Relaxed crystal structures

Sn4P3 (R-3m), relaxed in r2SCAN+rVV10:
{"group": "R-3m", "cell": {"a": 3.971, "c": 35.277}, "sites": [["Sn", "6c", 0, 0, 0.1338], ["Sn", "6c", 0, 0, 0.2896], ["P", "3a", 0, 0, 0], ["P", "6c", 0, 0, 0.4288]]}

La2CoSn4 (Amm2), relaxed in r2SCAN+rVV10:
{"group": "Amm2", "cell": {"a": 4.518, "b": 4.553, "c": 17.775}, "sites": [["La", "2a", 0, 0, 0.105], ["La", "2b", 0.5, 0, 0.8944], ["Co", "2a", 0, 0, 0.3094], ["Sn", "2a", 0, 0, 0.4514], ["Sn", "2b", 0.5, 0, 0.5557], ["Sn", "2a", 0, 0, 0.7427], ["Sn", "2b", 0.5, 0, 0.2442]]}

Sn4Sb3 (R-3m), relaxed in r2SCAN+rVV10:
{"group": "R-3m", "cell": {"a": 4.333, "c": 37.495}, "sites": [["Sn", "6c", 0, 0, 0.1394], ["Sn", "6c", 0, 0, 0.2875], ["Sb", "3a", 0, 0, 0], ["Sb", "6c", 0, 0, 0.4307]]}

Nb2Sn4Sb (P4/mbm), relaxed in r2SCAN:
{"group": "P4/mbm", "cell": {"a": 10.27, "c": 3.025}, "sites": [["Nb", "4h", 0.1781, 0.6781, 0.5], ["Sb", "2d", 0, 0.5, 0], ["Sn", "8i", 0.0651, 0.203, 0]]}

Pt3Au4Sn7 (R-3m), relaxed in r2SCAN+rVV10:
{"group": "R-3m", "cell": {"a": 4.124, "c": 61.34}, "sites": [["Pt", "3a", 0, 0, 0], ["Pt", "6c", 0, 0, 0.0446], ["Au", "6c", 0, 0, 0.091], ["Au", "6c", 0, 0, 0.1408], ["Sn", "6c", 0, 0, 0.6888], ["Sn", "6c", 0, 0, 0.3993], ["Sn", "6c", 0, 0, 0.7825], ["Sn", "3b", 0, 0, 0.5]]}

Sn5C6Te3 (P3m1), relaxed in r2SCAN+rVV10:
{"group": "P3m1", "cell": {"a": 4.254, "c": 21.19}, "sites": [["C", "6e", 0.3334, 0, 0], ["Sn", "1a", 0, 0, 0.1692], ["Te", "1b", "1/3", "2/3", 0.2476], ["Sn", "1c", "2/3", "1/3", 0.3714], ["Sn", "1a", 0, 0, 0.4367], ["Te", "1b", "1/3", "2/3", 0.5581], ["Sn", "1c", "2/3", "1/3", 0.6356], ["Te", "1a", 0, 0, 0.7552], ["Sn", "1b", "1/3", "2/3", 0.8332]]}

Sn4Bi3 (R-3m), relaxed in r2SCAN+rVV10:
{"group": "R-3m", "cell": {"a": 4.432, "c": 37.941}, "sites": [["Sn", "6c", 0, 0, 0.1434], ["Sn", "6c", 0, 0, 0.286], ["Bi", "3a", 0, 0, 0], ["Bi", "6c", 0, 0, 0.4309]]}

Sn4Bi3 (R-3m), no spin, relaxed in r2SCAN+rVV10:
{"group": "R-3m", "cell": {"a": 4.432, "c": 37.944}, "sites": [["Sn", "6c", 0, 0, 0.143], ["Sn", "6c", 0, 0, 0.2861], ["Bi", "3a", 0, 0, 0], ["Bi", "6c", 0, 0, 0.4311]]}

La2RhSn4 (Amm2), relaxed in r2SCAN+rVV10:
{"group": "Amm2", "cell": {"a": 4.56, "b": 4.604, "c": 17.787}, "sites": [["La", "2a", 0, 0, 0.108], ["La", "2b", 0.5, 0, 0.8954], ["Rh", "2a", 0, 0, 0.3133], ["Sn", "2a", 0, 0, 0.4576], ["Sn", "2b", 0.5, 0, 0.5622], ["Sn", "2a", 0, 0, 0.742], ["Sn", "2b", 0.5, 0, 0.2424]]}

Sn4Sb3 (Cmmm), relaxed in r2SCAN+rVV10:
{"group": "Cmmm", "cell": {"a": 4.309, "b": 30.299, "c": 3.058}, "sites": [["Sb", "2a", 0, 0, 0], ["Sn", "4i", 0, 0.4289, 0], ["Sb", "4i", 0, 0.1439, 0], ["Sn", "4i", 0, 0.2872, 0]]}

Sn4Sb3 (C2/m), relaxed in r2SCAN+rVV10:
{"group": "C2/m", "cell": {"a": 12.867, "b": 4.314, "c": 9.178, "beta": 127.87}, "sites": [["Sb", "2a", 0, 0, 0], ["Sn", "4i", 0.2876, 0, 0.1541], ["Sn", "4i", 0.5704, 0, 0.2807], ["Sb", "4i", 0.8506, 0, 0.42]]}
